Relaxed crystal structures

La2Cu2Ge3 (Cmcm), relaxed in r2SCAN:
{"group": "Cmcm", "cell": {"a": 4.486, "b": 18.625, "c": 6.862}, "sites": [["La", "4c", 0, 0.0517, 0.25], ["La", "4c", 0, 0.8373, 0.25], ["Cu", "8f", 0, 0.3143, 0.5694], ["Ge", "4c", 0, 0.222, 0.25], ["Ge", "8f", 0, 0.4375, 0.0676]]}

SrCuGe (P63/mmc), relaxed in r2SCAN:
{"group": "P6_3/mmc", "cell": {"a": 4.17, "c": 9.313}, "sites": [["Sr", "2a", 0, 0, 0], ["Cu", "2c", "1/3", "2/3", 0.25], ["Ge", "2d", "1/3", "2/3", 0.75]]}

CuGe2N3 (Cmc21), relaxed in r2SCAN:
{"group": "Cmc2_1", "cell": {"a": 9.507, "b": 5.49, "c": 5.156}, "sites": [["Cu", "4a", 0, 0.3429, 0], ["Ge", "8b", 0.1647, 0.8343, -0.01], ["N", "8b", 0.1862, 0.8509, 0.3527], ["N", "4a", 0, 0.3, 0.3892]]}

LaCuGeO (P4/nmm), relaxed in r2SCAN:
{"group": "P4/nmm", "origin": 2, "cell": {"a": 4.193, "c": 8.229}, "sites": [["La", "2c", 0.25, 0.25, 0.1419], ["Cu", "2b", 0.75, 0.25, 0.5], ["Ge", "2c", 0.25, 0.25, 0.6381], ["O", "2a", 0.75, 0.25, 0]]}

ThCuGeN (P4/nmm), relaxed in r2SCAN:
{"group": "P4/nmm", "origin": 2, "cell": {"a": 4.179, "c": 8.093}, "sites": [["Th", "2c", 0.25, 0.25, 0.1373], ["Cu", "2b", 0.75, 0.25, 0.5], ["Ge", "2c", 0.25, 0.25, 0.6429], ["N", "2a", 0.75, 0.25, 0]]}

La2Cu2Ge2NH (P-4m2), relaxed in r2SCAN:
{"group": "P-4m2", "cell": {"a": 4.159, "c": 8.236}, "sites": [["La", "2g", 0, 0.5, 0.1512], ["Cu", "1c", 0.5, 0.5, 0.5], ["Cu", "1d", 0, 0, 0.5], ["Ge", "2g", 0, 0.5, 0.6436], ["N", "1a", 0, 0, 0], ["H", "1b", 0.5, 0.5, 0]]}

LaCuGeN (P4/nmm), relaxed in r2SCAN:
{"group": "P4/nmm", "origin": 2, "cell": {"a": 3.903, "c": 8.697}, "sites": [["La", "2c", 0.25, 0.25, 0.1531], ["Cu", "2b", 0.75, 0.25, 0.5], ["Ge", "2c", 0.25, 0.25, 0.6584], ["N", "2c", 0.25, 0.25, 0.8773]]}

SrLaCu2Ge2N2 (P4mm), relaxed in r2SCAN:
{"group": "P4mm", "cell": {"a": 3.893, "c": 8.839}, "sites": [["La", "1a", 0, 0, 0.15], ["Sr", "1b", 0.5, 0.5, 0.8546], ["Cu", "2c", 0.5, 0, 0.51], ["Ge", "1a", 0, 0, 0.6722], ["Ge", "1b", 0.5, 0.5, 0.3511], ["N", "1a", 0, 0, 0.8826], ["N", "1b", 0.5, 0.5, 0.139]]}

La2CoCuGe2N2 (P-4m2), relaxed in PBEsol:
{"group": "P-4m2", "cell": {"a": 3.818, "c": 8.677}, "sites": [["La", "2g", 0, 0.5, 0.1521], ["Cu", "1c", 0.5, 0.5, 0.5], ["Co", "1d", 0, 0, 0.5], ["Ge", "2g", 0, 0.5, 0.6552], ["N", "2g", 0, 0.5, 0.876]]}

SrThCu2Ge2N2 (P4mm), relaxed in PBEsol:
{"group": "P4mm", "cell": {"a": 3.823, "c": 8.679}, "sites": [["Th", "1a", 0, 0, 0.15], ["Sr", "1b", 0.5, 0.5, 0.8471], ["Cu", "2c", 0.5, 0, 0.5086], ["Ge", "1a", 0, 0, 0.6721], ["Ge", "1b", 0.5, 0.5, 0.3497], ["N", "1a", 0, 0, 0.8921], ["N", "1b", 0.5, 0.5, 0.131]]}

BaCuGeN (P4/nmm), relaxed in PBEsol:
{"group": "P4/nmm", "origin": 2, "cell": {"a": 4.064, "c": 9.007}, "sites": [["Ba", "2c", 0.25, 0.25, 0.1513], ["Cu", "2b", 0.75, 0.25, 0.5], ["Ge", "2c", 0.25, 0.25, 0.6524], ["N", "2c", 0.25, 0.25, 0.8538]]}

SrThCu2Ge2N2 (P4mm), relaxed in r2SCAN:
{"group": "P4mm", "cell": {"a": 3.87, "c": 8.682}, "sites": [["Th", "1a", 0, 0, 0.15], ["Sr", "1b", 0.5, 0.5, 0.8458], ["Cu", "2c", 0.5, 0, 0.5092], ["Ge", "1a", 0, 0, 0.6714], ["Ge", "1b", 0.5, 0.5, 0.3519], ["N", "1a", 0, 0, 0.8923], ["N", "1b", 0.5, 0.5, 0.1327]]}

SrLaNiCuGe2N2 (Pmm2), relaxed in PBEsol:
{"group": "Pmm2", "cell": {"a": 3.817, "b": 3.822, "c": 8.788}, "sites": [["La", "1a", 0, 0, 0.15], ["Sr", "1d", 0.5, 0.5, 0.855], ["Cu", "1c", 0.5, 0, 0.5094], ["Ni", "1b", 0, 0.5, 0.5095], ["Ge", "1a", 0, 0, 0.6697], ["Ge", "1d", 0.5, 0.5, 0.3522], ["N", "1a", 0, 0, 0.8818], ["N", "1d", 0.5, 0.5, 0.1388]]}

SrLaCoCuGe2N2 (Pmm2), relaxed in PBEsol:
{"group": "Pmm2", "cell": {"a": 3.798, "b": 3.796, "c": 8.824}, "sites": [["La", "1a", 0, 0, 0.15], ["Sr", "1d", 0.5, 0.5, 0.8566], ["Cu", "1c", 0.5, 0, 0.51], ["Co", "1b", 0, 0.5, 0.5098], ["Ge", "1a", 0, 0, 0.6699], ["Ge", "1d", 0.5, 0.5, 0.3529], ["N", "1a", 0, 0, 0.8814], ["N", "1d", 0.5, 0.5, 0.1397]]}

CaLaCoCuGe2N2 (Pmm2), relaxed in r2SCAN:
{"group": "Pmm2", "cell": {"a": 3.778, "b": 3.771, "c": 8.824}, "sites": [["La", "1a", 0, 0, 0.15], ["Ca", "1d", 0.5, 0.5, 0.8642], ["Cu", "1c", 0.5, 0, 0.5124], ["Co", "1b", 0, 0.5, 0.5111], ["Ge", "1a", 0, 0, 0.6737], ["Ge", "1d", 0.5, 0.5, 0.3524], ["N", "1a", 0, 0, 0.8829], ["N", "1d", 0.5, 0.5, 0.1372]]}
